Relaxed surfaces of CuAg15Al16Se8S24 (P1)

Miller indices refer to the conventional cell with roughly a = 11.9 Å, b = 12.9 Å, c = 11.7 Å, alpha = 117.0°, beta = 61.4°, gamma = 102.5°. A slab's termination, or an adsorbate's site, needn't be the most stable one. Unless it was free, the lattice is the bulk crystal's, which may come from another functional.

A (112) slab (45 Ag, 48 Al, 3 Cu, 72 S and 24 Se atoms), relaxed in r2SCAN with the first 64 atoms held:
192
Lattice="19.2947 0 0 -8.0472 17.7488 0 0 0 24.9875" pbc="T T F"
Se 5.158 2.989 11.347
Se 11.408 5.197 11.338
Se 4.553 9.64 11.278
Se 10.775 11.865 11.331
Se 18.213 0.777 11.366
Al 17.272 2.961 11.444
Se -1.669 7.481 11.358
Se 3.949 16.27 11.352
Ag 6.622 16.254 11.437
Ag 1.586 0.707 11.474
Al 11.119 0.729 11.452
S 15.01 2.728 11.489
Ag 7.822 2.968 11.483
Ag 14.09 5.106 11.467
Al 4.239 5.184 11.477
Ag 1.008 7.385 11.483
Al 10.458 7.378 11.484
Ag 7.217 9.596 11.472
Al -2.627 9.664 11.511
Al 3.613 11.819 11.462
Ag 13.433 11.845 11.511
Se -2.341 14.023 11.482
Ag 0.323 14.05 11.478
Al 9.864 14.058 11.476
Al -3.188 16.258 11.5
S 8.863 0.635 11.633
S 1.987 5.043 11.646
S 14.422 9.487 11.648
S -5.44 16.127 11.627
S 8.212 7.261 11.698
S 1.362 11.713 11.654
S 7.617 13.921 11.659
S 11.94 1.741 13.296
S -1.167 3.976 13.286
S 5.081 6.206 13.315
S 11.317 8.395 13.311
S -1.828 10.804 13.316
S 4.498 12.812 13.295
S 10.788 15.024 13.302
S -2.324 17.307 13.309
Al 14.189 1.807 13.404
Al 1.091 4.041 13.463
Al 7.331 6.272 13.534
Al 13.568 8.471 13.473
Al 0.447 10.752 13.488
Al 6.748 12.901 13.48
Al -6.248 15.097 13.464
Al -0.07 17.4 13.475
Ag 4.462 1.772 13.614
Ag 10.72 3.983 13.615
Ag -2.352 6.229 13.611
Ag 3.841 8.453 13.566
Ag 10.137 10.644 13.623
Cu -2.934 12.875 13.625
Ag 3.289 15.041 13.63
S 1.917 1.946 13.695
S 8.167 4.184 13.71
S 14.395 6.375 13.676
S 1.285 8.654 13.695
S 7.588 10.806 13.702
S -5.285 13.037 13.701
S 0.746 15.297 13.689
Ag 9.549 17.255 13.656
S 6.986 17.472 13.682
Se 8.58 0.739 6.79
Se 1.713 5.171 6.779
Se 7.944 7.372 6.821
Se 14.169 9.624 6.791
Se 1.078 11.835 6.803
Se 7.346 14.126 6.824
Se -5.741 16.266 6.779
Se 14.703 2.75 7.112
S 4.788 9.347 7.513
S 11.015 11.574 7.549
S 18.453 0.479 7.563
S 5.408 2.682 7.563
S 11.655 4.912 7.567
S -1.447 7.152 7.554
S -2.064 13.822 7.632
S 4.174 16.027 7.561
Ag 10.862 0.415 7.895
Ag 4 4.789 7.872
Al 0.726 6.871 7.932
Ag 10.239 7.003 7.897
Al 6.958 9.093 7.943
Ag -2.842 9.267 7.888
Ag 3.379 11.45 7.867
Ag 9.637 13.681 7.882
Ag -3.479 15.934 7.908
Al 1.329 0.207 7.957
Al 7.584 2.426 7.953
Ag 17.105 2.587 7.957
Al 13.189 11.32 7.956
Al 0.11 13.531 7.98
Al 6.348 15.818 7.985
Al 13.793 4.592 8.092
S 2.269 1.78 9.239
S 8.52 3.994 9.238
Ag 1.282 4.314 9.219
S 1.648 8.443 9.222
Ag 13.703 8.767 9.222
S 7.871 10.678 9.227
Ag 0.647 10.978 9.242
Ag 6.873 13.225 9.235
Ag -6.216 15.402 9.212
Ag 0.074 17.632 9.226
S 14.726 6.256 9.252
Ag 7.504 6.543 9.271
Al 3.913 8.391 9.339
S -5.198 12.893 9.256
S 1.043 15.108 9.255
S 7.229 17.436 9.252
Al 4.536 1.735 9.397
Cu 14.205 2.135 9.368
Al 10.786 3.946 9.385
Al -2.306 6.231 9.406
Al 10.138 10.623 9.379
Al 3.311 15.059 9.385
Al 9.502 17.316 9.404
Al -2.932 12.857 9.455
S 11.821 1.928 9.663
S -1.345 4.195 9.68
S 4.866 6.356 9.651
S 11.08 8.581 9.674
S -1.987 10.813 9.68
S 4.247 13.012 9.651
S 10.457 15.271 9.669
S -2.549 17.445 9.684
Se 14.812 3.092 15.307
Se 8.57 0.926 15.399
Se 1.76 5.314 15.355
Se 14.228 9.724 15.378
Se 1.151 11.983 15.378
Se 7.368 14.201 15.373
Se -5.681 16.396 15.37
Al 13.793 5.24 15.549
Se 7.955 7.499 15.466
Al 13.266 11.903 15.545
S -2.159 14.028 15.513
Al 0.117 14.127 15.526
Al 1.337 0.796 15.568
Al 7.531 3.074 15.581
Al 0.768 7.475 15.572
Al 6.982 9.687 15.586
Al 6.347 16.357 15.559
S 18.367 0.807 15.744
S 5.272 2.982 15.739
S 11.523 5.284 15.705
S -1.503 7.464 15.744
S 4.718 9.666 15.711
S 10.991 11.929 15.696
S 4.077 16.356 15.73
Ag -3 16.575 15.741
Ag 11.231 1.165 15.753
Ag 17.476 3.338 15.756
Ag 4.431 5.498 15.752
Ag 10.633 7.813 15.776
Ag -2.39 9.985 15.759
Ag 3.821 12.209 15.76
Ag 10.042 14.457 15.751
Al 4.387 1.407 17.048
Al 10.538 3.792 17.039
Al -2.428 5.886 17.028
Al 3.905 8.043 17.006
Al 10.063 10.374 17.011
Al -3.006 12.54 16.959
Al 3.165 14.776 17.02
Al 9.394 16.996 17.047
Cu 6.978 5.995 17.065
Ag 13.742 1.6 17.212
Ag 0.763 3.752 17.231
Ag -6.691 14.838 17.247
Ag -0.472 17.062 17.226
Ag 13.218 8.178 17.26
Ag 0.238 10.352 17.262
Ag 6.365 12.652 17.256
S 2.212 1.684 17.434
S 8.343 4.142 17.388
S 14.684 6.122 17.41
S 1.721 8.297 17.436
S 7.883 10.629 17.412
S -5.171 12.8 17.413
S 0.976 15.009 17.405
S 7.214 17.285 17.411
S 5.015 6.466 17.99
S -2.011 10.979 18.049
S 11.494 2.164 18.064
S -1.478 4.272 18.075
S 10.991 8.765 18.087
S 4.117 13.169 18.078
S 10.355 15.378 18.081
S -2.718 17.527 18.074

A (112) slab (45 Ag, 48 Al, 3 Cu, 72 S and 24 Se atoms), relaxed in r2SCAN with the first 64 atoms held:
192
Lattice="19.2947 0 0 -8.0472 17.7488 0 0 0 25.0463" pbc="T T F"
S 11.94 1.741 11.288
S -1.167 3.976 11.278
S 5.081 6.206 11.307
S 11.317 8.395 11.304
S -1.828 10.804 11.308
S 4.498 12.812 11.287
S 10.788 15.024 11.294
S -2.324 17.307 11.301
Al 14.189 1.807 11.396
Al 1.091 4.041 11.456
Al 7.331 6.272 11.526
Al 13.568 8.471 11.465
Al 0.447 10.752 11.48
Al 6.748 12.901 11.472
Al -6.248 15.097 11.456
Al -0.07 17.4 11.467
Ag 4.462 1.772 11.607
Ag 10.72 3.983 11.607
Ag -2.352 6.229 11.603
Ag 3.841 8.453 11.558
Ag 10.137 10.644 11.615
Cu -2.934 12.875 11.617
Ag 3.289 15.041 11.622
Ag 9.549 17.255 11.649
S 1.917 1.946 11.687
S 8.167 4.184 11.702
S 14.395 6.375 11.668
S 1.285 8.654 11.687
S 7.588 10.806 11.694
S -5.285 13.037 11.694
S 0.746 15.297 11.681
S 6.986 17.472 11.674
Se 14.771 3.05 13.348
Se 8.549 0.892 13.428
Se 1.699 5.276 13.401
Se 14.167 9.68 13.422
Se 1.089 11.937 13.436
Se 7.329 14.148 13.417
Se -5.716 16.357 13.408
Ag 17.434 3.007 13.542
Al 13.831 5.23 13.532
Al 0.787 7.469 13.546
Ag 10.541 7.461 13.548
Ag -2.455 9.665 13.507
Ag 3.756 11.867 13.544
Al 13.29 11.889 13.522
Al 0.148 14.121 13.514
Ag -3.034 16.266 13.537
Al 6.41 16.344 13.547
Al 1.381 0.789 13.554
Ag 11.225 0.796 13.553
Al 7.591 3.075 13.581
Ag 4.356 5.256 13.581
Se 7.877 7.434 13.552
Al 7.03 9.669 13.57
S -2.114 13.888 13.559
Ag 9.993 14.128 13.553
S 5.345 2.898 13.718
S 11.58 5.124 13.724
S -1.46 7.332 13.729
S 4.778 9.538 13.697
S 11.034 11.795 13.703
S 4.158 16.202 13.716
S 18.43 0.672 13.768
S 2.337 1.693 6.932
S 8.667 3.87 6.942
S 14.803 6.172 6.928
S 1.708 8.339 6.932
S 7.93 10.585 6.938
S 1.049 14.98 6.923
S -5.12 12.885 6.97
S 7.191 17.484 7.048
S 11.826 1.814 7.631
S -1.452 4.092 7.587
S 4.798 6.248 7.592
S 10.967 8.472 7.589
S -2.099 10.743 7.6
S 4.12 12.896 7.567
S 10.27 15.202 7.567
S -2.679 17.325 7.593
Al 4.223 1.457 7.93
Ag 1.063 3.568 7.882
Al 10.568 3.647 7.916
Ag 7.355 5.725 7.926
Al -2.612 5.96 7.94
Ag 13.494 8.016 7.888
Al 3.608 8.101 7.901
Ag 0.433 10.213 7.901
Al 9.822 10.349 7.921
Ag 6.645 12.451 7.901
Ag -6.496 14.732 7.867
Al 2.943 14.751 7.901
Ag -0.164 16.877 7.905
Cu 14.14 1.402 8.039
Al -3.248 12.608 7.981
Al 9.112 17.075 7.957
Ag 14.257 5.336 9.243
Ag 1.772 0.908 9.258
Se 5.307 2.991 9.349
Ag 8.061 3.132 9.28
Ag 1.182 7.565 9.277
Se 4.668 9.65 9.318
Ag 7.397 9.773 9.263
Se 10.895 11.894 9.334
Ag 13.617 12.033 9.279
Ag 0.493 14.222 9.268
Se 4.03 16.253 9.344
Ag 6.734 16.411 9.269
Se 18.331 0.787 9.371
Al 17.296 2.94 9.429
Se 11.536 5.22 9.368
Se -1.56 7.504 9.377
Al 11.128 0.691 9.451
Al 4.258 5.145 9.468
Al 10.462 7.362 9.469
Al -2.622 9.658 9.49
Al 3.615 11.795 9.453
Se -2.219 14.048 9.544
Al 9.86 14.054 9.452
Al -3.184 16.241 9.489
S 8.866 0.677 9.649
S 15.022 2.836 9.563
S 1.996 5.103 9.672
S 8.209 7.32 9.718
S 14.417 9.558 9.674
S 1.358 11.773 9.676
S 7.604 13.988 9.682
S -5.442 16.207 9.67
S 2.257 1.886 15.328
S 8.433 4.23 15.34
S 14.726 6.321 15.303
S 1.712 8.528 15.313
S 7.914 10.817 15.304
S -5.171 12.977 15.313
S 1.018 15.226 15.293
S 7.271 17.43 15.333
Al -2.912 12.943 15.491
Al 4.514 1.862 15.565
Al 10.708 4.113 15.574
Al -2.312 6.295 15.569
Al 3.977 8.493 15.556
Al 10.172 10.767 15.551
Al 3.281 15.18 15.555
Al 9.526 17.395 15.608
S -1.974 10.87 15.734
S 4.228 13.108 15.748
S -2.587 17.538 15.721
S 11.657 2.044 15.753
S -1.36 4.228 15.754
S 5.005 6.446 15.754
Cu 7.528 6.406 15.81
S 11.08 8.685 15.751
S 10.475 15.327 15.774
Ag 14.337 2.088 15.871
Ag 1.314 4.285 15.926
Ag 13.739 8.694 15.945
Ag 0.679 10.885 15.939
Ag 6.885 13.18 15.939
Ag -6.157 15.372 15.913
Ag 0.059 17.617 15.924
Al 9.951 7.173 16.946
Ag 6.963 9.309 17.04
Ag 1.351 0.411 17.148
Al 10.632 0.577 17.088
Ag 7.609 2.676 17.123
Al 16.876 2.785 17.09
Ag 13.783 4.868 17.117
Al 3.892 5.015 17.067
Ag 0.74 7.093 17.135
Al -3.017 9.436 17.088
Ag 13.229 11.515 17.137
Al 3.203 11.64 17.084
Ag 0.2 13.71 17.097
Al 9.434 13.876 17.112
Ag 6.353 15.954 17.143
Al -3.619 16.08 17.057
Se -2.405 14.112 17.495
Se 18.059 0.814 17.619
Se 5.015 3.009 17.585
Se 11.204 5.278 17.578
Se -1.835 7.455 17.59
Se 4.403 9.673 17.579
Se 10.637 11.906 17.585
Se 3.762 16.342 17.573
S 8.005 7.255 17.843
S 15.003 2.993 18.114
S 2.036 5.257 18.115
S -5.46 16.289 18.14
S 8.782 0.796 18.152
S 14.43 9.644 18.157
S 1.356 11.845 18.158
S 7.579 14.093 18.166

A (1-32) slab (45 Ag, 48 Al, 3 Cu, 72 S and 24 Se atoms), relaxed in r2SCAN with the first 64 atoms held:
192
Lattice="19.3232 0 0 8.0613 17.7397 0 0 0 24.9888" pbc="T T F"
S 19.169 9.328 11.34
S 12.921 11.584 11.348
S 6.692 13.773 11.274
S 19.786 15.964 11.329
Ag 7.988 0.644 11.406
S 18.58 2.675 11.353
S 12.333 4.913 11.374
Ag 14.892 5.127 11.441
S 6.081 7.098 11.384
Ag 8.63 7.308 11.414
Ag 21.715 9.546 11.401
Ag 15.485 11.719 11.354
Ag 9.235 13.986 11.429
Ag 22.333 16.165 11.413
S 5.438 0.561 11.522
Ag 1.799 2.863 11.472
Al 18.308 7.249 11.521
Al 12.119 9.477 11.545
Al 17.747 0.584 11.563
Al 11.488 2.82 11.568
Al 5.233 5.003 11.593
S 16.038 7.413 11.557
Al 5.856 11.69 11.567
Al 18.945 13.876 11.574
Al 12.722 16.16 11.616
S 9.232 2.883 11.715
S 2.983 5.13 11.747
S 9.863 9.537 11.713
S 16.693 13.949 11.74
S 15.496 0.652 11.761
S 22.934 11.765 11.81
S 10.47 16.205 11.753
S 12.365 1.808 13.391
S 6.05 3.853 13.378
S 19.176 6.276 13.373
S 12.957 8.45 13.375
S 6.742 10.69 13.388
S 19.825 12.902 13.415
S 13.587 15.108 13.416
S 26.711 17.356 13.394
Al 8.322 3.854 13.548
Ag 18.193 3.931 13.548
Al 15.208 8.336 13.476
Al 8.993 10.548 13.547
Ag 25.69 15.013 13.508
Ag 19.436 17.206 13.537
Cu 5.106 1.721 13.559
Al 14.614 1.664 13.583
Ag 11.914 6.109 13.62
Al 21.433 6.162 13.565
Ag 5.705 8.363 13.585
Ag 18.803 10.565 13.565
Ag 12.569 12.775 13.593
Al 22.074 12.788 13.644
Al 15.835 14.977 13.564
Al 9.641 17.238 13.58
Se 2.609 1.661 13.707
Se 15.524 3.863 13.699
Se 9.242 6.051 13.69
Se 22.365 8.358 13.715
Se 16.135 10.523 13.67
Se 9.906 12.743 13.692
Se 23.006 14.971 13.704
Se 16.769 17.16 13.674
S 2.663 4.769 6.943
S 10.091 15.91 6.947
S 15.111 0.372 6.961
S 8.888 2.571 6.969
S 9.512 9.245 6.96
S 22.572 11.465 7.002
S 16.357 13.594 6.984
S 15.643 7.237 7.274
S 18.864 2.91 7.618
S 6.384 7.357 7.638
S 19.456 9.585 7.609
S 13.199 11.817 7.633
S 6.972 14.018 7.567
S 20.044 16.241 7.602
S 5.757 0.7 7.718
S 12.634 5.147 7.659
Ag 17.358 0.881 7.783
Ag 11.133 3.107 7.805
Ag 4.9 5.31 7.773
Ag 11.751 9.739 7.824
Ag 5.504 11.967 7.812
Ag 18.599 14.184 7.79
Ag 12.319 16.392 7.821
Ag 17.978 7.564 7.886
Al 7.942 0.969 8.042
Al 1.721 3.163 8.011
Al 8.564 7.632 8.011
Al 21.63 9.835 8.029
Al 15.383 11.994 8.036
Al 9.146 14.286 7.983
Al 22.224 16.485 7.99
Al 14.78 5.479 8.159
Ag 14.803 1.292 9.299
Ag 8.566 3.54 9.276
S 15.715 3.826 9.328
Ag 21.675 5.722 9.261
S 9.485 6.072 9.314
S 22.544 8.255 9.318
Ag 9.172 10.199 9.273
S 16.254 10.364 9.297
Ag 22.242 12.356 9.346
S 10.059 12.737 9.305
Ag 16.018 14.565 9.282
S 23.133 14.913 9.285
Ag 9.776 16.833 9.288
S 16.906 17.122 9.323
S 2.618 1.619 9.35
Cu 15.343 7.965 9.394
Al 25.399 14.917 9.417
Al 17.98 3.806 9.476
Al 11.751 6.069 9.499
Al 5.489 8.236 9.5
Al 18.532 10.445 9.467
Al 12.326 12.737 9.482
Al 19.173 17.124 9.475
Al 4.884 1.62 9.567
Se 12.13 1.536 9.675
Se 5.888 3.778 9.675
Se 19.007 5.948 9.666
Se 12.834 8.206 9.671
Se 6.492 10.396 9.681
Se 19.552 12.598 9.673
Se 13.359 14.889 9.704
Se 26.427 17.06 9.652
S 15.856 7.146 15.29
S 15.204 0.473 15.419
S 9 2.698 15.355
S 2.742 4.953 15.37
S 9.623 9.341 15.351
S 16.486 13.801 15.382
S 10.205 16.03 15.404
S 22.673 11.645 15.496
S 5.742 0.694 15.553
Al 8.022 0.671 15.593
Al 1.83 2.889 15.627
Al 14.904 5.115 15.643
Al 8.658 7.308 15.648
Al 9.264 13.978 15.649
Al 21.751 9.568 15.696
Al 15.546 11.756 15.653
Al 22.308 16.163 15.662
Ag 17.83 0.273 15.789
Ag 11.623 2.533 15.801
S 18.882 2.819 15.768
Ag 5.377 4.732 15.771
S 12.64 5.054 15.823
Ag 18.472 6.977 15.811
S 6.391 7.254 15.806
Ag 12.26 9.195 15.795
S 19.491 9.5 15.805
Ag 5.999 11.381 15.813
S 13.276 11.723 15.829
Ag 19.095 13.665 15.816
S 6.992 13.898 15.755
Ag 12.845 15.899 15.8
S 20.043 16.174 15.803
Al 4.839 2.168 16.988
Cu 21.857 13.114 17.007
Al 11.04 0.01 17.081
Ag 8.152 4.271 17.146
Al 17.959 4.401 17.053
Al 11.726 6.653 17.086
Ag 15.062 8.727 17.107
Al 5.478 8.837 17.094
Ag 8.765 10.898 17.137
Al 18.642 11.129 17.07
Al 12.322 13.311 17.084
Ag 15.555 15.357 17.126
Al 25.303 15.387 17.075
Ag 14.335 2.071 17.174
Ag 21.219 6.499 17.17
Ag 9.234 17.571 17.167
S 23.117 15.025 17.428
S 2.678 1.907 17.455
S 15.784 4.158 17.465
S 9.552 6.381 17.484
S 22.629 8.589 17.509
S 16.467 10.851 17.488
S 10.149 13.019 17.471
S 16.919 17.488 17.458
Se 5.853 3.821 18.188
Se 18.924 6.099 18.231
Se 12.765 8.34 18.214
Se 6.487 10.526 18.244
Se 19.822 12.775 18.153
Se 13.278 15.031 18.236
Se 26.257 17.112 18.226
Se 12.038 1.694 18.251

A (1-10) slab (30 Ag, 32 Al, 2 Cu, 48 S and 16 Se atoms), relaxed in r2SCAN with the first 62 atoms held:
128
Lattice="11.6232 0 0 0.1374 15.5391 0 0 0 28.2356" pbc="T T F"
S 5.892 12.922 11.094
Ag 1.47 15.065 11.099
Ag 7.31 15.053 11.096
S 11.251 1.428 11.209
S 5.52 1.475 11.25
Ag 1.49 3.209 11.223
S 0.31 9.25 11.242
Al 1.471 11.195 11.234
Ag 7.317 3.324 11.307
Al 1.489 7.324 11.278
Al 7.299 7.299 11.266
S 6.106 9.218 11.284
Al 7.28 11.152 11.281
Se 5.755 5.492 11.393
Se 11.639 5.457 11.355
S 8.73 7.262 13.017
Ag 4.239 9.34 13.038
Ag 10.143 9.4 13.085
Al 4.329 1.645 13.169
Al 10.139 1.645 13.168
S 3.116 3.553 13.186
S 9.005 3.599 13.222
Al 4.242 5.518 13.238
Al 10.183 5.538 13.229
S 2.773 7.257 13.155
S 8.474 11.328 13.19
S 2.658 11.359 13.153
Ag 10.278 13.142 13.17
Ag 4.492 13.152 13.215
Se 2.966 15.336 13.291
Se 8.771 15.347 13.304
S 5.73 1.59 14.945
S 11.549 1.586 14.932
Ag 1.278 3.742 14.987
Ag 7.118 3.721 14.956
S 5.477 5.673 15.115
S 11.434 5.829 15.115
Cu 1.499 7.489 15.102
Ag 7.307 7.48 15.128
Al 1.489 11.492 15.087
Al 7.302 11.497 15.115
S 0.289 13.411 15.117
Al 1.456 15.355 15.134
Se 0.094 9.556 15.228
Se 5.778 9.668 15.216
S 6.129 13.43 15.153
Al 7.281 15.378 15.164
S 3.013 7.746 16.891
S 8.741 11.438 16.856
S 2.865 11.467 16.878
Ag 4.28 13.585 16.923
Ag 10.092 13.598 16.914
Al 4.272 5.854 17.017
Al 10.194 5.879 17.027
Al 4.229 9.677 17.028
Al 10.164 9.688 17.05
S 8.335 0.033 17.081
Ag 4.32 1.78 17.057
Ag 10.153 1.844 17.057
Se 8.659 4.051 17.125
S 8.969 7.774 17.055
S 2.628 15.531 17.058
S 5.799 8.643 6.861
S 11.661 8.62 6.857
S 6.118 5.031 7.149
S 0.349 5.048 7.187
S 11.295 12.874 7.223
Se 11.529 1.352 7.416
S 5.751 13.089 7.355
Se 5.836 1.26 7.473
Ag 0.92 10.794 7.692
Ag 6.671 10.82 7.667
Al 6.8 7.05 7.851
Al 1.041 7.057 7.882
Ag 1.274 14.497 8.032
Al 1.113 3.191 8.085
Al 6.935 3.203 8.068
Cu 7.069 14.671 8.16
Ag 4.438 5.304 9.066
Ag 10.245 5.332 9.061
Ag 4.725 9.086 9.091
Ag 10.536 9.059 9.056
S 3.023 3.129 9.171
S 8.801 3.167 9.217
Al 10.29 12.919 9.155
Al 4.595 12.984 9.202
S 9.011 14.872 9.219
Al 4.336 1.239 9.329
Al 10.055 1.232 9.284
S 8.453 7.146 9.32
S 2.692 7.171 9.361
Se 3.004 11.144 9.371
Se 8.765 11.06 9.403
S 3.304 14.892 9.351
S 11.638 12.919 11.044
Se 2.786 4.003 17.164
S 5.736 5.902 18.761
S 11.581 5.882 18.823
S 5.419 9.775 18.949
Al 1.335 0.256 18.998
Al 7.146 0.265 19.001
S 0.143 2.13 19.004
S 5.968 2.149 18.957
S 11.3 9.818 18.998
Ag 7.368 11.454 19.041
Al 1.369 4.095 19.14
Al 7.182 4.129 19.075
Ag 1.725 7.823 19.142
Ag 1.58 11.533 19.117
Se 5.925 13.778 19.055
Se 11.713 13.794 19.066
Ag 7.481 7.841 19.202
Al 3.944 13.793 20.239
Al 9.73 13.807 20.248
Ag 3.926 2.486 20.289
Ag 9.69 2.478 20.291
Ag 3.823 6.082 20.42
Ag 9.63 6.12 20.431
Al 3.799 9.927 20.458
Al 9.64 9.945 20.466
S 2.754 0.094 20.726
S 8.536 0.102 20.753
S 8.147 4.198 21.024
S 2.363 4.162 21.075
S 3.117 11.956 21.13
S 8.879 11.959 21.086
Se 2.744 8.241 21.512
Se 8.58 8.273 21.539

A (110) slab (30 Ag, 32 Al, 2 Cu, 48 S and 16 Se atoms), relaxed in r2SCAN with the first 63 atoms held:
128
Lattice="11.6232 0 0 -0.159 15.5196 0 0 0 28.25" pbc="T T F"
Se 2.675 9.796 11.11
S 2.978 5.796 11.2
S 8.867 5.836 11.157
Ag 1.14 7.607 11.165
Ag 6.981 7.574 11.183
Al 1.182 11.644 11.209
Al 6.997 11.601 11.161
S 8.184 13.526 11.162
S 2.377 13.56 11.195
Al 1.205 15.493 11.189
Al 7.015 15.464 11.192
Ag 7.18 3.905 11.269
S 2.803 1.703 11.396
S 8.55 1.727 11.369
Ag 1.352 3.811 11.377
Se 11.303 15.438 13.021
S 11.114 3.646 13.15
S 5.383 3.691 13.107
Al 4.191 5.617 13.1
Al 10.001 5.617 13.1
S 5.836 11.444 13.1
S 0.009 11.483 13.136
Ag 4.045 13.292 13.107
Se 5.62 15.441 13.133
Al 4.226 1.748 13.156
Al 9.914 1.725 13.166
Ag 10.016 9.509 13.232
Ag 9.765 13.241 13.163
S 5.592 7.382 13.306
S 11.411 7.369 13.308
Ag 4.183 9.503 13.295
Se 8.496 5.596 14.942
Ag 1.195 3.375 15.036
Ag 7.035 3.371 15.048
Se 2.691 5.583 14.952
S 8.198 9.379 15.038
Al 1.202 11.302 15.046
Al 7.015 11.317 15.023
S 8.698 1.425 15.078
S 3.031 1.591 15.064
Al 1.181 7.421 15.089
Al 7.006 7.452 15.069
S 2.353 9.352 15.076
S 2.633 13.044 15.232
S 8.299 13.181 15.248
Cu 7.025 15.14 15.182
Ag 1.209 15.165 15.193
S 5.336 15.013 16.838
Se 5.542 11.235 16.89
Se 11.281 11.275 16.857
Al 4.255 1.403 16.95
Al 9.957 1.39 16.974
S 0.014 7.238 17.025
S 5.855 7.276 17.009
Ag 9.817 9.045 16.99
Ag 4.006 9.053 17.004
Al 4.085 13.109 16.967
Al 9.768 13.116 16.988
S 11.003 15 16.992
S 11.388 3.138 17.144
Ag 4.217 5.321 17.122
Ag 10.003 5.276 17.127
S 5.617 3.189 17.171
Se 8.489 14.047 6.695
Se 2.732 14.05 6.702
S 8.341 2.22 7.142
S 2.564 2.252 7.106
S 8.978 9.959 7.162
S 2.877 9.705 7.317
S 8.617 5.89 7.507
S 2.684 5.984 7.561
Al 1.845 0.225 7.764
Al 7.605 0.201 7.781
Ag 1.735 11.874 7.76
Ag 7.489 11.862 7.793
Al 1.7 4.077 7.997
Al 7.537 4.074 8.018
Ag 7.449 8.246 7.951
Cu 1.664 8.004 8.087
Ag 3.845 13.578 9.034
Ag 9.656 13.602 8.997
S 11.287 7.928 9.123
Al 4.074 9.825 9.136
Al 10.01 9.887 9.077
Ag 4.054 1.785 9.153
Ag 9.871 1.758 9.157
Se 11.368 4.028 9.216
Se 5.522 4.065 9.152
Al 10.051 6.071 9.228
S 0.203 0.097 9.251
S 5.97 0.07 9.281
Al 4.146 6.072 9.273
S 5.373 7.916 9.254
S 5.53 11.603 9.402
S 11.392 11.681 9.429
Se 8.548 9.787 11.039
Se 2.71 1.312 18.788
Se 8.489 1.344 18.863
S 2.353 5.127 18.856
S 8.172 5.143 18.9
Al 1.213 7.035 18.942
Al 7.025 7.048 18.943
S 2.898 12.985 18.894
S 8.645 12.952 18.947
Al 1.136 3.159 19.013
Al 6.935 3.194 19.069
S 8.336 8.942 19.072
S 2.499 8.951 19.061
Ag 1.096 11.165 19.121
Ag 6.537 14.844 19.114
Ag 6.897 11.1 19.212
Ag 0.777 14.813 19.175
Ag 4.328 4.722 20.233
Ag 10.189 4.715 20.218
Al 4.392 9.011 20.173
Al 10.228 8.993 20.184
Al 10.321 12.846 20.394
Al 4.531 12.866 20.385
Ag 10.556 1.033 20.539
Ag 4.729 1.061 20.523
Se 5.57 7.146 20.82
Se 11.406 7.131 20.84
S 0.204 3.111 20.98
S 5.975 3.145 21.023
S 5.179 10.848 21.097
S 11.042 10.838 21.058
S 5.548 14.443 21.376
S 11.334 14.412 21.407
